Relaxed structures from a DFT study of AlMe3 adsorbed on Pt(111), with a quarter layer of O in fcc hollows (2×2)

They can include metastable forms and reference structures, such as a clean host or a free molecule. Learned potentials proposed many of the starting structures, and made any amorphous part.

A slab (AlC3H9O4Pt64), relaxed in rev-vdW-DF2 with the first 32 atoms held:
81
Lattice="11.1835 0 0 -5.5917 9.6852 0 0 0 29.2117" pbc="T T F"
Pt 0 1.615 5.037
Pt 2.796 1.615 5.037
Pt 5.591 1.615 5.037
Pt 8.388 1.615 5.037
Pt -1.398 4.035 5.037
Pt 1.398 4.035 5.037
Pt 4.193 4.035 5.037
Pt 6.99 4.035 5.037
Pt -2.796 6.457 5.037
Pt 0 6.457 5.037
Pt 2.796 6.457 5.037
Pt 5.592 6.457 5.037
Pt -4.193 8.878 5.037
Pt -1.398 8.878 5.037
Pt 1.398 8.878 5.037
Pt 4.193 8.878 5.037
Pt 1.398 0.807 7.319
Pt 4.193 0.807 7.319
Pt 6.99 0.807 7.319
Pt 9.786 0.807 7.319
Pt 0 3.228 7.319
Pt 2.796 3.228 7.319
Pt 5.592 3.228 7.319
Pt 8.388 3.228 7.319
Pt -1.398 5.65 7.319
Pt 1.398 5.65 7.319
Pt 4.193 5.65 7.319
Pt 6.99 5.65 7.319
Pt -2.796 8.07 7.319
Pt 0 8.07 7.319
Pt 2.796 8.07 7.319
Pt 5.592 8.07 7.319
Pt -1.365 2.393 9.566
Pt 4.228 2.397 9.562
Pt -2.77 4.826 9.574
Pt 0.037 4.823 9.564
Pt 2.821 4.828 9.575
Pt 5.63 4.826 9.565
Pt -4.162 7.242 9.568
Pt 1.433 7.243 9.569
Pt -5.564 9.669 9.581
Pt -2.757 9.665 9.571
Pt 0.024 9.667 9.583
Pt 2.83 9.665 9.572
Pt 1.429 2.4 9.681
Pt 7.029 2.4 9.681
Pt -1.363 7.243 9.682
Pt 4.23 7.245 9.685
Pt -1.346 3.999 11.816
Pt 4.246 4.006 11.81
Pt -4.139 8.848 11.832
Pt 1.447 8.848 11.84
Pt 2.79 1.62 11.918
Pt 5.694 1.625 11.935
Pt 8.387 1.615 11.938
Pt 1.444 3.946 11.946
Pt 7.035 3.947 11.945
Pt -0.001 6.448 11.921
Pt -2.701 6.451 11.936
Pt 2.899 6.46 11.945
Pt 5.586 6.458 11.931
Pt 0.098 1.618 11.954
Pt -1.355 8.777 11.977
Pt 4.24 8.791 11.954
O 4.245 0.808 13.077
O 9.837 0.777 13.098
O 1.461 5.617 13.088
O 7.028 5.616 13.091
H 1.102 8.472 14.14
H -3.781 8.396 14.288
H -2.203 5.162 14.797
H -0.41 5.164 14.806
Al -1.309 7.646 14.763
C 0.418 8.608 15.015
H 2.7 0.013 15.124
H 5.874 0.007 15.149
C -1.308 5.698 15.149
C -3.024 8.607 15.076
H 0.977 8.213 15.881
H -3.48 8.268 16.023
H -1.315 5.638 16.255

A slab (AlC3H9O4Pt64), relaxed in vdW-DF2 with the first 32 atoms held:
81
Lattice="11.6431 0 0 -5.8215 10.0832 0 0 0 30.4123" pbc="T T F"
Pt 0 1.681 5.244
Pt 2.911 1.681 5.244
Pt 5.821 1.681 5.244
Pt 8.732 1.681 5.244
Pt -1.456 4.201 5.244
Pt 1.456 4.201 5.244
Pt 4.366 4.201 5.244
Pt 7.277 4.201 5.244
Pt -2.911 6.722 5.244
Pt 0 6.722 5.244
Pt 2.911 6.722 5.244
Pt 5.821 6.722 5.244
Pt -4.366 9.243 5.244
Pt -1.456 9.243 5.244
Pt 1.456 9.243 5.244
Pt 4.366 9.243 5.244
Pt 1.456 0.84 7.62
Pt 4.366 0.84 7.62
Pt 7.277 0.84 7.62
Pt 10.188 0.84 7.62
Pt 0 3.361 7.62
Pt 2.911 3.361 7.62
Pt 5.821 3.361 7.62
Pt 8.732 3.361 7.62
Pt -1.456 5.882 7.62
Pt 1.456 5.882 7.62
Pt 4.366 5.882 7.62
Pt 7.277 5.882 7.62
Pt -2.911 8.402 7.62
Pt 0 8.402 7.62
Pt 2.911 8.402 7.62
Pt 5.821 8.402 7.62
Pt -1.411 2.486 9.961
Pt 4.411 2.489 9.961
Pt -2.879 5.018 9.971
Pt 0.051 5.015 9.956
Pt 2.944 5.022 9.975
Pt 5.871 5.019 9.961
Pt -4.326 7.53 9.957
Pt 1.504 7.531 9.956
Pt -5.79 10.065 9.976
Pt -2.864 10.064 9.957
Pt 0.037 10.068 9.97
Pt 2.964 10.063 9.961
Pt 1.505 2.492 10.078
Pt 7.327 2.492 10.078
Pt -1.407 7.534 10.065
Pt 4.415 7.534 10.078
Pt -1.378 4.154 12.294
Pt 4.443 4.157 12.295
Pt -4.293 9.199 12.294
Pt 1.535 9.202 12.294
Pt -0.012 6.73 12.43
Pt -1.387 9.108 12.45
Pt 0.156 1.691 12.486
Pt 2.894 1.689 12.466
Pt 5.978 1.693 12.483
Pt 8.716 1.691 12.471
Pt 1.523 4.06 12.482
Pt 7.345 4.061 12.481
Pt -2.758 6.733 12.456
Pt 3.066 6.734 12.482
Pt 5.804 6.732 12.465
Pt 4.433 9.102 12.487
O 4.438 0.794 13.525
O 10.259 0.799 13.531
O 1.52 5.843 13.523
O 7.35 5.843 13.524
H -0.753 5.028 15.376
H -3.943 8.071 15.491
H 0.333 9.348 15.467
H -2.507 5.122 15.642
H 1.134 7.765 15.581
H -2.975 9.561 15.552
Al -1.438 7.485 15.897
C -1.538 5.505 15.975
C 0.329 8.384 15.988
C -3.1 8.565 15.988
H -1.392 5.157 17.006
H 0.587 8.594 17.035
H -3.396 8.712 17.035

A slab (AlC3H9O4Pt64), relaxed in rev-vdW-DF2 with the first 32 atoms held:
81
Lattice="11.1835 0 0 -5.5917 9.6852 0 0 0 29.2117" pbc="T T F"
Pt 0 1.615 5.037
Pt 2.796 1.615 5.037
Pt 5.591 1.615 5.037
Pt 8.388 1.615 5.037
Pt -1.398 4.035 5.037
Pt 1.398 4.035 5.037
Pt 4.193 4.035 5.037
Pt 6.99 4.035 5.037
Pt -2.796 6.457 5.037
Pt 0 6.457 5.037
Pt 2.796 6.457 5.037
Pt 5.592 6.457 5.037
Pt -4.193 8.878 5.037
Pt -1.398 8.878 5.037
Pt 1.398 8.878 5.037
Pt 4.193 8.878 5.037
Pt 1.398 0.807 7.319
Pt 4.193 0.807 7.319
Pt 6.99 0.807 7.319
Pt 9.786 0.807 7.319
Pt 0 3.228 7.319
Pt 2.796 3.228 7.319
Pt 5.592 3.228 7.319
Pt 8.388 3.228 7.319
Pt -1.398 5.65 7.319
Pt 1.398 5.65 7.319
Pt 4.193 5.65 7.319
Pt 6.99 5.65 7.319
Pt -2.796 8.07 7.319
Pt 0 8.07 7.319
Pt 2.796 8.07 7.319
Pt 5.592 8.07 7.319
Pt -1.36 2.391 9.553
Pt 4.219 2.381 9.566
Pt 6.99 2.409 9.639
Pt -2.774 4.82 9.565
Pt 0.03 4.819 9.568
Pt 2.824 4.819 9.57
Pt 5.631 4.827 9.562
Pt 1.428 7.237 9.566
Pt -4.165 7.268 9.606
Pt -5.548 9.643 9.647
Pt -2.795 9.652 9.602
Pt 0.018 9.667 9.561
Pt 2.847 9.656 9.571
Pt 1.456 2.408 9.652
Pt -1.365 7.241 9.677
Pt 4.23 7.224 9.69
Pt -1.36 3.972 11.835
Pt 4.242 3.984 11.81
Pt 1.439 8.853 11.815
Pt -0.015 1.601 11.908
Pt 2.781 1.618 11.915
Pt 5.712 1.611 11.936
Pt 8.449 1.576 11.87
Pt 1.423 3.926 11.939
Pt 7.042 3.904 11.937
Pt -2.709 6.425 11.894
Pt -0.007 6.443 11.928
Pt 2.883 6.44 11.918
Pt 5.584 6.428 11.907
Pt -1.348 8.8 11.91
Pt 4.181 8.86 11.97
Pt -4.162 8.851 12.118
O 4.254 0.771 13.09
O 1.441 5.604 13.096
O 7.045 5.581 13.085
Al 0.096 0.463 14.042
H -3.139 7.661 14.224
C -3.774 8.555 14.19
O 4.311 8.997 14.187
H -3.199 9.38 14.639
H 8.142 0.356 14.664
H -4.654 8.272 14.803
H 2.485 8.253 14.814
C 3.116 9.142 14.963
H 1.43 2.074 15.515
C 0.472 1.544 15.627
H -0.313 2.306 15.752
H 3.397 9.218 16.026
H 0.513 0.934 16.543

A slab (AlC3H9O4Pt64), relaxed in vdW-DF2 with the first 32 atoms held:
81
Lattice="11.6431 0 0 -5.8215 10.0832 0 0 0 30.4123" pbc="T T F"
Pt 0 1.681 5.244
Pt 2.911 1.681 5.244
Pt 5.821 1.681 5.244
Pt 8.732 1.681 5.244
Pt -1.456 4.201 5.244
Pt 1.456 4.201 5.244
Pt 4.366 4.201 5.244
Pt 7.277 4.201 5.244
Pt -2.911 6.722 5.244
Pt 0 6.722 5.244
Pt 2.911 6.722 5.244
Pt 5.821 6.722 5.244
Pt -4.366 9.243 5.244
Pt -1.456 9.243 5.244
Pt 1.456 9.243 5.244
Pt 4.366 9.243 5.244
Pt 1.456 0.84 7.62
Pt 4.366 0.84 7.62
Pt 7.277 0.84 7.62
Pt 10.188 0.84 7.62
Pt 0 3.361 7.62
Pt 2.911 3.361 7.62
Pt 5.821 3.361 7.62
Pt 8.732 3.361 7.62
Pt -1.456 5.882 7.62
Pt 1.456 5.882 7.62
Pt 4.366 5.882 7.62
Pt 7.277 5.882 7.62
Pt -2.911 8.402 7.62
Pt 0 8.402 7.62
Pt 2.911 8.402 7.62
Pt 5.821 8.402 7.62
Pt -1.392 2.469 9.966
Pt 4.394 2.473 9.955
Pt 7.305 2.499 10.039
Pt -2.872 5.012 9.961
Pt 0.053 5.008 9.961
Pt 2.942 5.007 9.963
Pt 5.878 5.023 9.953
Pt 1.5 7.53 9.954
Pt -4.321 7.559 9.997
Pt -2.901 10.04 9.994
Pt 0.022 10.064 9.957
Pt 2.971 10.063 9.956
Pt 1.502 2.473 10.074
Pt -1.411 7.533 10.065
Pt 4.428 7.526 10.077
Pt -5.768 10.039 10.056
Pt -1.37 4.132 12.31
Pt 4.432 4.145 12.278
Pt 1.536 9.207 12.285
Pt 2.878 1.673 12.423
Pt 6.006 1.688 12.441
Pt 7.354 4.033 12.441
Pt -2.764 6.709 12.423
Pt -0.015 6.719 12.444
Pt 3.067 6.736 12.422
Pt 5.809 6.715 12.438
Pt -1.384 9.11 12.444
Pt 8.821 1.644 12.464
Pt 1.506 4.017 12.477
Pt 4.443 9.232 12.456
Pt 0.024 1.626 12.584
Pt -4.297 9.204 12.631
O 4.457 0.797 13.512
O 1.533 5.827 13.504
O 7.365 5.811 13.518
Al 10.138 1.323 14.587
C -4.107 9.088 14.743
O 4.245 9.651 14.877
H -3.628 8.141 14.981
H -5.115 9.134 15.146
H -3.496 9.929 15.064
H 2.386 8.8 15.361
H 3.817 7.806 15.724
C 3.417 8.821 15.728
H -1.534 3.559 15.857
C 10.096 2.51 16.16
H 9.189 2.331 16.745
H 3.434 9.217 16.747
H -0.682 2.323 16.802
